Relaxed point defects in Zn3BeSe4 (P-43m)

Each is one defect in a periodic cell, named by the atoms that it adds and removes. Nearby atoms may have rearranged, and its site needn't be the most stable one. Unless it was free, the lattice is the bulk crystal's, which may come from another functional.

Mo in place of one Zn atom (Be6MoSe24Zn17), loosely relaxed in r2SCAN:
48
Lattice="-5.5407 -5.5407 5.5407 -5.5407 5.5407 5.5407 -5.5407 0 -11.0814" pbc="T T T"
Se -6.882 1.276 -6.818
Zn -8.296 -2.77 -5.561
Be -5.529 -0.027 -5.512
Zn -8.323 2.769 -5.517
Se -9.741 -4.262 -4.259
Se -6.855 -1.322 -4.217
Se -9.776 1.31 -4.22
Se -4.22 1.309 -4.225
Mo -11.082 -2.774 -2.769
Zn -5.54 -2.769 -2.757
Zn -8.29 0.018 -2.766
Zn -2.767 -0.007 -2.772
Zn -11.078 2.78 -2.769
Se -9.739 -1.286 -1.285
Se -4.224 -1.312 -1.311
Se -12.384 1.311 -1.317
Se -6.838 1.323 -1.309
Se -9.763 4.225 -1.307
Zn -8.294 -2.771 0.016
Be -11.083 0.026 0.022
Be -5.534 0.002 0.002
Zn -8.305 2.769 -0.002
Se -12.381 -1.316 1.31
Se -6.849 -1.303 1.319
Se -9.763 1.325 1.321
Se -4.221 1.31 1.311
Se -6.852 4.227 1.311
Zn -11.068 -2.768 2.766
Zn -5.547 -2.77 2.772
Zn -13.837 -0.02 2.77
Zn -8.309 0.005 2.77
Zn -2.781 -0.023 2.772
Zn -5.53 2.772 2.758
Se -6.857 -4.231 4.225
Se -9.77 -1.303 4.222
Se -4.238 -1.318 4.231
Se -12.396 1.31 4.23
Se -6.852 1.325 4.218
Se -4.222 4.218 4.223
Zn -8.324 -2.77 5.521
Be -11.086 0.003 5.54
Be -5.534 0.027 5.517
Zn -8.311 2.77 5.539
Be -5.55 5.515 5.515
Se -6.883 -1.282 6.823
Se -9.777 1.324 6.847
Se -6.854 4.222 6.85
Zn -8.328 0.018 8.309

Mo in place of one Zn atom (Be6MoSe24Zn17, charge -2, atomic moments summing to 3.3 μB), loosely relaxed in r2SCAN:
48
Lattice="-5.5407 -5.5407 5.5407 -5.5407 5.5407 5.5407 -5.5407 0 -11.0814" pbc="T T T"
Se -6.894 0.962 -6.68
Be -10.98 0.125 -5.638
Zn -8.382 -2.806 -5.525
Be -5.519 -0.177 -5.45
Se -9.67 1.4 -4.342
Se -9.866 -4.217 -4.214
Se -4.252 1.296 -4.23
Se -6.894 -1.403 -4.137
Zn -11.055 2.687 -2.854
Zn -8.405 0.03 -2.813
Zn -2.8 -0.001 -2.763
Zn -5.576 2.777 -2.791
Zn -5.561 -2.788 -2.688
Mo -11.546 -2.699 -2.679
Zn -13.275 -0.609 -2.306
Se -4.233 -1.313 -1.277
Se -6.847 1.293 -1.331
Se -9.757 4.149 -1.318
Se -9.757 -1.226 -1.234
Se -12.339 1.362 -1.242
Zn -13.33 -2.369 -0.586
Zn -8.338 -2.732 -0.002
Be -5.544 0.017 0.018
Be -0.095 0.023 0.018
Zn -8.266 2.758 -0.017
Be -11.009 0.102 0.095
Se -6.846 -1.316 1.33
Se -4.221 1.341 1.325
Se -6.879 4.268 1.284
Se -12.369 -1.224 1.351
Se -9.701 1.382 1.399
Zn -5.514 -2.856 2.708
Zn -5.532 2.86 2.741
Zn -2.779 -0.057 2.752
Zn -13.942 0.021 2.753
Zn -8.281 -0.011 2.808
Se -6.922 -4.202 4.213
Se -4.252 -1.357 4.176
Se -9.819 -1.297 4.203
Se -12.452 1.308 4.247
Se -6.834 1.387 4.152
Se -4.396 4.32 4.254
Zn -8.325 -2.726 5.526
Be -11.078 0.064 5.559
Zn -8.36 2.686 5.57
Se -6.88 -1.1 6.548
Se -6.896 4.183 6.843
Se -9.735 1.227 6.881

Mo in place of one Zn atom (Be6MoSe24Zn17, charge -4, atomic moments summing to 1.8 μB), loosely relaxed in r2SCAN:
48
Lattice="-5.5407 -5.5407 5.5407 -5.5407 5.5407 5.5407 -5.5407 0 -11.0814" pbc="T T T"
Zn -8.201 0.032 -8.248
Se -6.718 1.318 -6.846
Be -5.459 -0.025 -5.501
Zn -8.153 2.769 -5.509
Zn -8.839 -2.382 -4.882
Se -9.819 -4.574 -4.582
Se -9.78 1.352 -4.292
Se -12.274 -1.314 -4.224
Se -6.666 -1.265 -4.196
Se -4.187 1.342 -4.221
Zn -8.906 -0.665 -3.189
Zn -2.74 -0.003 -2.858
Mo -10.489 -2.795 -2.794
Zn -5.588 2.786 -2.775
Zn -5.499 -2.725 -2.689
Zn -13.678 -0.018 -2.703
Zn -11.063 2.679 -2.684
Zn -8.778 -4.927 -2.436
Se -6.808 1.258 -1.351
Se -4.13 -1.267 -1.289
Se -9.718 4.186 -1.291
Se -12.505 1.449 -1.193
Se -9.815 -0.987 -0.991
Zn -8.847 -3.206 -0.749
Zn -8.236 2.68 -0.068
Be -5.516 0.044 0.001
Be -11.27 0.137 0.152
Se -6.809 -1.34 1.201
Se -4.113 1.297 1.292
Se -6.79 4.199 1.265
Se -9.738 1.392 1.388
Se -12.497 -1.223 1.468
Zn -8.248 -0.062 2.647
Zn -5.508 -2.705 2.692
Zn -5.493 2.708 2.681
Se -6.822 -4.255 4.128
Se -6.877 1.327 4.148
Se -4.169 4.093 4.125
Se -9.644 -1.37 4.201
Se -4.229 -1.254 4.194
Se -12.117 1.253 4.319
Be -5.626 5.335 5.355
Be -10.896 -0.042 5.547
Be -5.56 0.06 5.479
Zn -8.313 2.727 5.541
Zn -8.176 -2.761 5.557
Se -9.665 1.263 6.919
Se -6.857 4.145 6.853

Mo in place of one Zn atom (Be6MoSe24Zn17, charge -3, atomic moments summing to 2.6 μB), loosely relaxed in r2SCAN:
48
Lattice="-5.5407 -5.5407 5.5407 -5.5407 5.5407 5.5407 -5.5407 0 -11.0814" pbc="T T T"
Zn -8.207 0.017 -8.294
Se -6.774 1.301 -6.821
Be -5.488 -0.046 -5.486
Zn -8.174 2.805 -5.485
Zn -8.83 -2.368 -4.958
Se -9.759 -4.559 -4.552
Se -9.79 1.354 -4.295
Se -12.299 -1.301 -4.248
Se -6.711 -1.294 -4.182
Se -4.215 1.32 -4.219
Se -12.376 4.159 -4.242
Zn -8.908 -0.624 -3.199
Mo -10.503 -2.808 -2.777
Zn -2.736 -0.001 -2.85
Zn -5.591 2.79 -2.757
Zn -5.477 -2.725 -2.691
Zn -13.686 -0.003 -2.703
Zn -11.077 2.689 -2.693
Zn -8.722 -5.005 -2.41
Se -6.82 1.253 -1.361
Se -4.136 -1.265 -1.289
Se -9.735 4.181 -1.271
Se -12.485 1.436 -1.2
Se -9.779 -1.013 -0.995
Zn -8.808 -3.222 -0.682
Zn -8.218 2.681 -0.057
Be -5.53 0.04 -0.003
Be -11.248 0.135 0.153
Se -6.813 -1.35 1.201
Se -4.121 1.299 1.284
Se -6.791 4.206 1.274
Se -9.736 1.388 1.382
Se -12.478 -1.22 1.471
Zn -8.24 -0.065 2.645
Zn -5.512 -2.714 2.683
Zn -5.49 2.711 2.684
Se -6.81 -4.252 4.136
Se -6.882 1.336 4.145
Se -4.163 4.107 4.125
Se -9.648 -1.358 4.197
Se -4.236 -1.242 4.18
Se -12.132 1.264 4.311
Be -5.595 5.359 5.361
Zn -8.193 -2.77 5.533
Be -5.568 0.075 5.46
Zn -8.309 2.74 5.538
Be -10.909 -0.048 5.556
Se -9.662 1.27 6.91

Mo in place of one Zn atom (Be6MoSe24Zn17, charge -1, atomic moments summing to 3.9 μB), loosely relaxed in r2SCAN:
48
Lattice="-5.5407 -5.5407 5.5407 -5.5407 5.5407 5.5407 -5.5407 0 -11.0814" pbc="T T T"
Zn -8.277 -0.018 -8.304
Se -6.907 1.176 -6.725
Zn -8.341 -2.78 -5.539
Be -5.571 -0.066 -5.474
Zn -8.278 2.76 -5.543
Se -9.71 -4.37 -4.36
Se -6.888 -1.362 -4.163
Se -9.771 1.326 -4.229
Se -4.234 1.294 -4.215
Mo -11.066 -2.761 -2.767
Zn -13.819 0.002 -2.791
Zn -8.341 0.004 -2.751
Zn -2.769 -0.001 -2.771
Zn -11.079 2.762 -2.771
Zn -5.564 -2.774 -2.707
Se -4.226 -1.303 -1.299
Se -12.39 1.327 -1.311
Se -6.837 1.332 -1.313
Se -9.776 4.212 -1.29
Se -9.705 -1.175 -1.159
Zn -8.332 -2.761 0.017
Be -5.537 0.013 0.004
Zn -8.309 2.765 -0.001
Be -11.078 0.061 0.058
Se -12.382 -1.311 1.325
Se -6.845 -1.3 1.328
Se -4.189 1.298 1.296
Se -6.851 4.239 1.298
Se -9.769 1.368 1.369
Zn -5.514 2.765 2.706
Zn -11.072 -2.759 2.765
Zn -5.542 -2.76 2.776
Zn -13.883 -0.019 2.763
Zn -8.309 0.014 2.77
Se -6.844 -4.247 4.215
Se -9.773 -1.301 4.216
Se -4.236 -1.311 4.217
Se -12.43 1.3 4.246
Se -6.848 1.366 4.173
Se -4.191 4.176 4.164
Zn -8.285 -2.763 5.524
Be -11.082 0.014 5.536
Be -5.542 0.058 5.487
Zn -8.309 2.764 5.538
Be -5.509 5.472 5.473
Se -6.909 -1.183 6.707
Se -6.843 4.211 6.831
Se -9.78 1.331 6.853

Mo in place of one Zn atom (Be6MoSe24Zn17, charge +1, atomic moments summing to 2.6 μB), loosely relaxed in r2SCAN:
48
Lattice="-5.5407 -5.5407 5.5407 -5.5407 5.5407 5.5407 -5.5407 0 -11.0814" pbc="T T T"
Se -6.84 1.348 -6.846
Zn -8.284 -2.741 -5.607
Be -11.033 0.021 -5.582
Be -5.532 -0.004 -5.49
Zn -8.335 2.806 -5.502
Se -9.776 -4.304 -4.37
Se -12.347 -1.358 -4.25
Se -6.886 -1.309 -4.212
Se -9.761 1.309 -4.218
Se -4.251 1.314 -4.195
Mo -10.924 -2.779 -2.763
Zn -13.828 -0.016 -2.769
Zn -2.779 -0.033 -2.783
Zn -11.077 2.786 -2.776
Zn -5.547 -2.74 -2.734
Zn -8.323 0.007 -2.741
Zn -5.561 2.77 -2.733
Se -4.224 -1.309 -1.297
Se -12.384 1.314 -1.321
Se -6.874 1.309 -1.292
Se -9.796 4.24 -1.296
Se -9.804 -1.232 -1.163
Be -5.545 -0.01 0
Zn -8.326 2.78 0.005
Zn -8.294 -2.794 0.079
Be -11.135 0.084 0.112
Se -6.846 -1.304 1.332
Se -4.222 1.305 1.291
Se -6.855 4.22 1.303
Se -12.416 -1.301 1.355
Se -9.778 1.358 1.361
Zn -5.507 -2.781 2.741
Zn -2.744 0.004 2.714
Zn -5.544 2.744 2.731
Zn -13.879 -0.002 2.798
Zn -8.312 0.009 2.777
Se -6.848 -4.236 4.175
Se -9.766 -1.305 4.234
Se -4.199 -1.291 4.189
Se -12.422 1.331 4.234
Se -6.842 1.304 4.229
Se -4.222 4.187 4.178
Be -5.58 5.476 5.426
Zn -8.324 -2.817 5.485
Be -11.091 -0.002 5.541
Zn -8.304 2.76 5.533
Se -9.739 1.287 6.844
Se -6.838 4.221 6.825

Mo in place of one Zn atom (Be6MoSe24Zn17, charge +3, atomic moments summing to 0.9 μB), loosely relaxed in r2SCAN:
48
Lattice="-5.5407 -5.5407 5.5407 -5.5407 5.5407 5.5407 -5.5407 0 -11.0814" pbc="T T T"
Se -9.758 -1.312 -6.861
Se -6.826 1.338 -6.869
Zn -8.21 -2.663 -5.611
Be -10.991 0.072 -5.616
Be -5.41 -0.04 -5.489
Zn -8.407 2.879 -5.47
Se -9.805 -4.193 -4.205
Se -12.371 -1.323 -4.208
Se -6.785 -1.305 -4.242
Se -9.75 1.304 -4.222
Se -4.224 1.339 -4.209
Zn -8.192 0.058 -2.851
Mo -11.088 -2.755 -2.764
Zn -2.769 -0.024 -2.771
Zn -11.075 2.781 -2.773
Zn -5.542 2.77 -2.733
Se -9.788 -1.322 -1.329
Se -4.216 -1.312 -1.311
Se -12.404 1.31 -1.317
Se -6.856 1.3 -1.301
Se -9.755 4.213 -1.316
Be -0.129 -0.037 -0.052
Be -5.539 -0.023 -0.015
Zn -8.289 2.758 0.016
Zn -8.206 -2.866 0.083
Be -11.16 0.072 0.074
Se -12.399 -1.308 1.322
Se -6.85 -1.306 1.304
Se -9.752 1.292 1.298
Se -4.272 1.319 1.32
Se -6.86 4.23 1.313
Zn -5.531 -2.775 2.73
Zn -2.845 -0.058 2.659
Zn -8.308 -0.023 2.77
Zn -11.017 2.76 2.774
Zn -5.601 2.759 2.768
Zn -13.771 -0.056 2.88
Se -6.855 -4.202 4.208
Se -9.766 -1.304 4.237
Se -12.346 1.321 4.222
Se -6.86 1.288 4.245
Se -4.295 4.236 4.245
Zn -8.417 -2.87 5.452
Zn -8.325 2.755 5.521
Be -11.081 -0.023 5.557
Se -9.76 1.298 6.84
Se -6.86 4.211 6.855
Zn -8.427 0.063 8.398

Cr in place of one Zn atom (Be6CrSe24Zn17, charge +4, atomic moments summing to 3.3 μB), relaxed in r2SCAN:
48
Lattice="-5.5407 -5.5407 5.5407 -5.5407 5.5407 5.5407 -5.5407 0 -11.0814" pbc="T T T"
Se -9.758 -1.298 -6.861
Se -6.833 1.36 -6.888
Zn -8.27 -2.724 -5.575
Be -11.01 0.023 -5.558
Be -5.461 -0.006 -5.528
Zn -8.348 2.818 -5.51
Se -6.816 -1.294 -4.256
Se -9.795 -4.17 -4.184
Se -12.363 -1.354 -4.183
Se -9.753 1.321 -4.234
Se -4.24 1.325 -4.206
Cr -11.084 -2.764 -2.761
Zn -8.259 0.022 -2.835
Zn -2.765 -0.005 -2.777
Zn -11.076 2.772 -2.777
Zn -5.552 2.776 -2.75
Zn -13.891 0.015 -2.711
Se -9.786 -1.353 -1.355
Se -4.232 -1.318 -1.31
Se -12.399 1.322 -1.307
Se -6.866 1.298 -1.308
Se -9.758 4.231 -1.306
Zn -8.276 -2.831 0.029
Be -11.138 0.017 0.008
Be -5.547 -0.002 -0.018
Be -0.075 -0.003 -0.009
Zn -8.299 2.761 -0.007
Se -12.404 -1.286 1.319
Se -6.852 -1.317 1.293
Se -1.319 -1.306 1.315
Se -9.761 1.271 1.289
Se -4.271 1.321 1.316
Se -6.855 4.232 1.318
Zn -5.525 -2.778 2.741
Zn -2.803 -0.007 2.706
Zn -11.042 2.756 2.74
Zn -13.822 -0.007 2.824
Zn -8.295 -0.032 2.77
Zn -5.577 2.761 2.795
Se -6.855 -4.217 4.217
Se -9.765 -1.317 4.249
Se -12.356 1.32 4.232
Se -6.865 1.276 4.264
Se -4.267 4.252 4.258
Zn -8.342 -2.827 5.52
Be -11.066 -0.004 5.544
Zn -8.303 2.765 5.541
Se -9.75 1.291 6.856

Cr in place of one Zn atom (Be6CrSe24Zn17, charge +2, atomic moments summing to 1.9 μB), relaxed in r2SCAN:
48
Lattice="-5.5407 -5.5407 5.5407 -5.5407 5.5407 5.5407 -5.5407 0 -11.0814" pbc="T T T"
Se -6.834 1.36 -6.891
Zn -8.265 -2.701 -5.577
Be -11.009 0.04 -5.584
Be -5.452 -0.011 -5.518
Zn -8.355 2.839 -5.502
Se -9.797 -4.171 -4.183
Se -12.362 -1.35 -4.187
Se -6.815 -1.299 -4.247
Se -9.755 1.315 -4.229
Se -4.228 1.329 -4.211
Cr -11.085 -2.758 -2.761
Zn -8.251 0.029 -2.827
Zn -2.77 -0.019 -2.771
Zn -11.078 2.786 -2.77
Zn -13.904 0.027 -2.711
Zn -5.544 2.772 -2.74
Se -9.795 -1.348 -1.349
Se -4.22 -1.317 -1.314
Se -12.405 1.319 -1.309
Se -6.866 1.297 -1.31
Se -9.759 4.222 -1.31
Zn -8.256 -2.843 0.035
Be -11.147 0.04 0.042
Be -5.544 -0.017 -0.014
Be -0.089 -0.01 -0.022
Zn -8.299 2.76 0.01
Se -12.406 -1.298 1.331
Se -6.86 -1.318 1.294
Se -9.756 1.284 1.296
Se -4.26 1.319 1.316
Se -6.859 4.225 1.314
Zn -5.528 -2.776 2.735
Zn -2.803 -0.02 2.697
Zn -13.82 -0.013 2.842
Zn -8.307 -0.026 2.769
Zn -11.037 2.763 2.761
Zn -5.579 2.768 2.779
Se -6.85 -4.211 4.21
Se -9.756 -1.316 4.245
Se -4.214 -1.303 4.212
Se -12.354 1.315 4.224
Se -6.856 1.284 4.243
Se -4.264 4.243 4.252
Zn -8.356 -2.836 5.501
Zn -8.316 2.757 5.523
Be -11.073 -0.019 5.557
Se -9.747 1.294 6.848
Se -6.859 4.22 6.852

Cr in place of one Zn atom (Be6CrSe24Zn17, atomic moments summing to 3.3 μB), loosely relaxed in r2SCAN:
48
Lattice="-5.5407 -5.5407 5.5407 -5.5407 5.5407 5.5407 -5.5407 0 -11.0814" pbc="T T T"
Zn -8.259 -0.016 -8.322
Se -6.811 1.24 -6.787
Zn -8.355 -2.771 -5.541
Be -5.551 -0.059 -5.47
Zn -8.264 2.77 -5.54
Se -9.81 -4.3 -4.292
Se -6.897 -1.349 -4.176
Se -9.751 1.337 -4.239
Se -4.245 1.303 -4.2
Cr -11.081 -2.766 -2.768
Zn -13.81 0.002 -2.794
Zn -2.769 -0.003 -2.771
Zn -11.078 2.773 -2.771
Zn -5.562 -2.775 -2.722
Zn -8.349 0.002 -2.744
Zn -5.544 2.778 -2.748
Se -4.227 -1.307 -1.308
Se -12.409 1.339 -1.301
Se -6.858 1.308 -1.303
Se -9.779 4.206 -1.279
Se -9.819 -1.243 -1.225
Zn -8.344 -2.767 0.019
Be -5.528 0.006 0.003
Zn -8.305 2.761 0.013
Be -11.108 0.064 0.062
Se -12.399 -1.295 1.345
Se -6.855 -1.304 1.309
Se -4.18 1.309 1.303
Se -6.851 4.234 1.307
Se -9.775 1.346 1.355
Zn -5.528 -2.767 2.749
Zn -5.515 2.765 2.722
Zn -13.901 -0.016 2.78
Zn -8.309 0.005 2.77
Se -6.832 -4.239 4.2
Se -9.759 -1.304 4.235
Se -4.219 -1.296 4.197
Se -12.438 1.309 4.239
Se -6.842 1.345 4.187
Zn -8.27 -2.77 5.521
Be -11.091 0.006 5.538
Be -5.511 0.063 5.48
Zn -8.312 2.76 5.523
Be -5.527 5.481 5.471
Se -6.8 -1.242 6.768
Se -9.757 1.307 6.843
Se -6.839 4.204 6.82
Se -9.722 -1.351 9.718

Cr in place of one Zn atom (Be6CrSe24Zn17, charge -2, atomic moments summing to 3.3 μB), loosely relaxed in r2SCAN:
48
Lattice="-5.5407 -5.5407 5.5407 -5.5407 5.5407 5.5407 -5.5407 0 -11.0814" pbc="T T T"
Zn -8.118 0.25 -8.459
Se -6.806 1.208 -6.648
Zn -8.378 -2.749 -5.578
Zn -8.235 2.783 -5.544
Be -5.527 -0.056 -5.408
Se -9.767 -4.261 -4.291
Se -6.897 -1.367 -4.177
Se -9.74 1.381 -4.243
Se -4.242 1.319 -4.144
Cr -11.446 -2.82 -2.895
Zn -8.404 -0.037 -2.767
Zn -11.089 2.782 -2.773
Zn -2.77 0.014 -2.718
Se -9.883 -1.335 -1.35
Se -6.922 1.308 -1.358
Se -4.26 -1.328 -1.308
Se -12.404 1.343 -1.317
Se -9.773 4.237 -1.293
Be -16.514 -0.065 -0.104
Zn -8.425 -2.749 -0.015
Be -11.084 0.015 -0.011
Be -5.666 -0.039 -0.028
Zn -8.314 2.768 -0.002
Se -4.394 1.257 1.212
Se -12.374 -1.287 1.336
Se -6.948 -1.338 1.32
Se -9.774 1.321 1.318
Se -6.89 4.272 1.293
Zn -13.878 0.03 2.74
Zn -5.529 2.793 2.666
Zn -5.535 -2.685 2.802
Zn -8.395 -0.048 2.839
Zn -11.105 2.737 2.79
Zn -11.047 -2.684 2.864
Se -4.145 -1.201 4.133
Se -6.864 1.39 4.127
Se -6.77 -4.273 4.204
Se -12.456 1.339 4.243
Se -9.747 -1.33 4.343
Be -5.476 0.133 5.43
Be -11.087 0.011 5.488
Zn -8.313 2.75 5.532
Zn -7.591 -3.44 6.385
Se -6.83 -1.051 6.652
Se -9.821 1.368 6.847
Se -6.811 4.205 6.787
Zn -8.259 0.04 8.214
Se -9.664 -1.366 9.661

Cr in place of one Zn atom (Be6CrSe24Zn17, charge -4, atomic moments summing to 3.3 μB), loosely relaxed in r2SCAN:
48
Lattice="-5.5407 -5.5407 5.5407 -5.5407 5.5407 5.5407 -5.5407 0 -11.0814" pbc="T T T"
Zn -7.935 0.472 -8.625
Se -6.754 1.039 -6.577
Be -10.923 0.124 -5.685
Zn -8.429 -2.741 -5.603
Be -5.473 -0.159 -5.376
Se -9.634 1.425 -4.391
Se -9.864 -4.195 -4.253
Se -6.896 -1.416 -4.146
Se -4.263 1.303 -4.134
Zn -11.039 2.658 -2.883
Cr -11.611 -2.766 -2.751
Zn -8.466 0.007 -2.85
Zn -5.564 -2.798 -2.697
Zn -2.815 0.033 -2.667
Zn -13.226 -0.637 -2.354
Se -6.971 1.293 -1.4
Se -9.823 -1.282 -1.305
Se -4.293 -1.315 -1.253
Se -12.343 1.37 -1.264
Se -9.76 4.178 -1.334
Zn -13.282 -2.342 -0.635
Zn -8.426 -2.759 -0.008
Be -5.773 -0.018 -0.01
Zn -8.302 2.768 -0.02
Be -11.021 0.083 0.055
Se -4.59 1.293 1.202
Se -6.981 -1.365 1.341
Se -12.356 -1.225 1.347
Se -6.975 4.323 1.282
Se -9.718 1.357 1.386
Zn -5.469 -2.744 2.736
Zn -13.938 0.052 2.706
Zn -5.656 2.831 2.675
Zn -11.097 -2.693 2.852
Zn -8.377 -0.06 2.89
Se -4.109 -1.202 4.047
Se -6.853 -4.185 4.202
Se -12.485 1.321 4.238
Se -6.89 1.381 4.164
Se -4.399 4.247 4.165
Se -9.811 -1.33 4.337
Be -11.094 0.058 5.533
Be -5.6 5.511 5.484
Zn -8.38 2.683 5.601
Zn -7.725 -3.362 6.349
Se -6.798 -1.071 6.546
Se -6.855 4.142 6.822
Se -9.786 1.254 6.889

Cr in place of one Zn atom (Be6CrSe24Zn17, charge -3, atomic moments summing to 3.9 μB), relaxed in r2SCAN:
48
Lattice="-5.5407 -5.5407 5.5407 -5.5407 5.5407 5.5407 -5.5407 0 -11.0814" pbc="T T T"
Zn -7.766 0.591 -8.698
Se -6.777 1.189 -6.551
Zn -8.42 -2.718 -5.606
Zn -8.226 2.779 -5.54
Be -5.546 -0.083 -5.341
Se -9.737 -4.303 -4.324
Se -9.744 1.37 -4.267
Se -6.915 -1.405 -4.14
Se -4.247 1.292 -4.101
Cr -11.337 -2.872 -2.865
Zn -8.436 -0.043 -2.779
Zn -11.092 2.735 -2.779
Zn -5.572 -2.804 -2.708
Zn -2.782 -0.001 -2.676
Se -6.98 1.309 -1.378
Se -9.869 -1.32 -1.309
Se -4.285 -1.33 -1.27
Se -12.413 1.338 -1.299
Se -9.802 4.221 -1.279
Zn -8.452 -2.77 0.012
Be -11.086 0.019 0.009
Be -5.758 -0.023 -0.015
Zn -8.332 2.771 0.005
Se -4.489 1.234 1.158
Se -6.983 -1.362 1.331
Se -9.792 1.332 1.344
Se -6.916 4.279 1.301
Se -12.374 -1.286 1.358
Zn -5.544 2.753 2.621
Zn -5.514 -2.665 2.809
Zn -13.899 0.01 2.759
Zn -8.398 -0.042 2.839
Zn -11.065 -2.702 2.883
Se -4.127 -1.171 4.096
Se -6.875 1.392 4.121
Se -6.739 -4.285 4.182
Se -9.76 -1.325 4.345
Se -12.475 1.32 4.26
Be -5.473 0.116 5.389
Be -11.102 0.007 5.51
Zn -8.31 2.738 5.547
Zn -7.618 -3.3 6.27
Se -6.787 -1.032 6.681
Se -6.777 4.164 6.774
Se -9.82 1.361 6.852
Zn -8.255 0.036 8.213
Se -9.659 -1.402 9.63
Be -10.96 -0.111 10.96

Cr in place of one Zn atom (Be6CrSe24Zn17, charge -1, atomic moments summing to 3.9 μB), relaxed in r2SCAN:
48
Lattice="-5.5407 -5.5407 5.5407 -5.5407 5.5407 5.5407 -5.5407 0 -11.0814" pbc="T T T"
Zn -8.283 -0.005 -8.289
Se -6.866 1.239 -6.792
Zn -8.282 2.741 -5.553
Zn -8.336 -2.803 -5.532
Be -5.577 -0.033 -5.507
Se -9.752 -4.308 -4.294
Se -6.885 -1.342 -4.189
Se -9.77 1.317 -4.229
Se -4.229 1.302 -4.222
Cr -11.066 -2.77 -2.768
Zn -13.818 -0.005 -2.801
Zn -2.77 0.004 -2.771
Zn -11.077 2.762 -2.773
Zn -5.565 -2.771 -2.734
Zn -8.34 -0.004 -2.741
Se -4.23 -1.308 -1.306
Se -12.386 1.318 -1.315
Se -6.839 1.328 -1.31
Se -9.775 4.221 -1.303
Se -9.748 -1.241 -1.233
Zn -8.333 -2.747 -0.002
Be -11.065 0.028 0.026
Be -5.536 0.01 0.008
Zn -8.313 2.772 -0.007
Se -12.387 -1.315 1.313
Se -6.848 -1.305 1.326
Se -4.197 1.306 1.301
Se -9.768 1.351 1.347
Se -6.851 4.232 1.306
Zn -13.876 -0.008 2.747
Zn -5.514 2.767 2.733
Zn -11.076 -2.762 2.761
Zn -5.539 -2.76 2.783
Zn -8.31 0.014 2.771
Se -6.849 -4.238 4.223
Se -9.772 -1.305 4.218
Se -4.228 -1.314 4.23
Se -12.422 1.306 4.239
Se -6.851 1.351 4.196
Zn -8.284 -2.747 5.543
Be -11.085 0.011 5.536
Be -5.555 0.025 5.518
Zn -8.307 2.772 5.545
Be -5.504 5.504 5.504
Se -6.864 -1.248 6.782
Se -6.844 4.22 6.844
Se -9.78 1.328 6.852
Se -9.735 -1.344 9.727

Cr in place of one Zn atom (Be6CrSe24Zn17, charge +1, atomic moments summing to 2.6 μB), relaxed in r2SCAN:
48
Lattice="-5.5407 -5.5407 5.5407 -5.5407 5.5407 5.5407 -5.5407 0 -11.0814" pbc="T T T"
Se -6.82 1.367 -6.893
Zn -8.304 -2.735 -5.584
Be -11.025 0.01 -5.561
Be -5.519 0.007 -5.52
Zn -8.308 2.808 -5.523
Se -9.807 -4.276 -4.31
Se -12.342 -1.365 -4.206
Se -6.871 -1.301 -4.229
Se -9.752 1.325 -4.232
Se -4.248 1.317 -4.203
Cr -10.927 -2.766 -2.765
Zn -8.313 0.015 -2.77
Zn -2.778 -0.022 -2.781
Zn -11.084 2.785 -2.778
Zn -5.539 -2.744 -2.748
Zn -13.843 -0.022 -2.749
Zn -5.56 2.768 -2.735
Se -4.224 -1.308 -1.302
Se -12.401 1.325 -1.311
Se -6.877 1.302 -1.295
Se -9.786 4.23 -1.299
Se -9.818 -1.25 -1.223
Be -5.543 -0.008 -0.001
Zn -8.32 2.774 0.011
Zn -8.303 -2.792 0.052
Be -11.129 0.074 0.084
Se -12.408 -1.292 1.35
Se -6.855 -1.307 1.318
Se -9.773 1.34 1.349
Se -4.226 1.309 1.297
Se -6.855 4.221 1.311
Zn -5.514 -2.779 2.74
Zn -2.746 0.008 2.713
Zn -5.556 2.734 2.749
Zn -13.874 -0.004 2.805
Zn -8.314 -0.002 2.781
Se -6.847 -4.232 4.186
Se -9.762 -1.316 4.243
Se -4.203 -1.291 4.192
Se -12.412 1.33 4.23
Se -6.845 1.287 4.245
Se -4.233 4.187 4.197
Zn -8.31 -2.812 5.508
Be -11.087 -0.005 5.545
Zn -8.316 2.751 5.529
Be -5.579 5.487 5.455
Se -6.85 4.216 6.824
Se -9.741 1.282 6.852

Cr in place of one Zn atom (Be6CrSe24Zn17, charge +3, atomic moments summing to 1.2 μB), relaxed in r2SCAN:
48
Lattice="-5.5407 -5.5407 5.5407 -5.5407 5.5407 5.5407 -5.5407 0 -11.0814" pbc="T T T"
Se -9.758 -1.3 -6.857
Se -6.821 1.372 -6.9
Zn -8.248 -2.693 -5.57
Be -11.004 0.042 -5.576
Be -5.442 -0.017 -5.517
Zn -8.368 2.846 -5.509
Se -9.81 -4.158 -4.179
Se -12.367 -1.357 -4.176
Se -6.798 -1.293 -4.247
Se -9.748 1.315 -4.231
Se -4.233 1.335 -4.22
Cr -11.085 -2.753 -2.764
Zn -8.235 0.039 -2.836
Zn -2.769 -0.014 -2.772
Zn -11.076 2.77 -2.773
Zn -13.922 0.036 -2.698
Zn -5.547 2.771 -2.742
Se -9.793 -1.354 -1.361
Se -4.22 -1.307 -1.309
Se -12.408 1.32 -1.307
Se -6.857 1.294 -1.305
Se -9.759 4.219 -1.311
Zn -8.244 -2.846 0.042
Be -11.147 0.04 0.034
Be -5.54 -0.013 -0.007
Be -0.096 -0.014 -0.026
Zn -8.301 2.749 0.009
Se -12.402 -1.296 1.319
Se -6.854 -1.313 1.294
Se -9.76 1.272 1.29
Se -4.26 1.319 1.326
Se -6.858 4.233 1.308
Zn -5.526 -2.773 2.74
Zn -2.817 -0.036 2.689
Zn -13.801 -0.027 2.849
Zn -8.308 -0.025 2.77
Zn -11.03 2.759 2.763
Zn -5.587 2.76 2.777
Se -6.846 -4.205 4.217
Se -9.763 -1.309 4.246
Se -12.355 1.321 4.218
Se -6.853 1.273 4.253
Se -4.28 4.245 4.252
Zn -8.377 -2.847 5.492
Be -11.079 -0.012 5.549
Zn -8.321 2.748 5.526
Se -9.757 1.292 6.848
Se -6.855 4.217 6.85
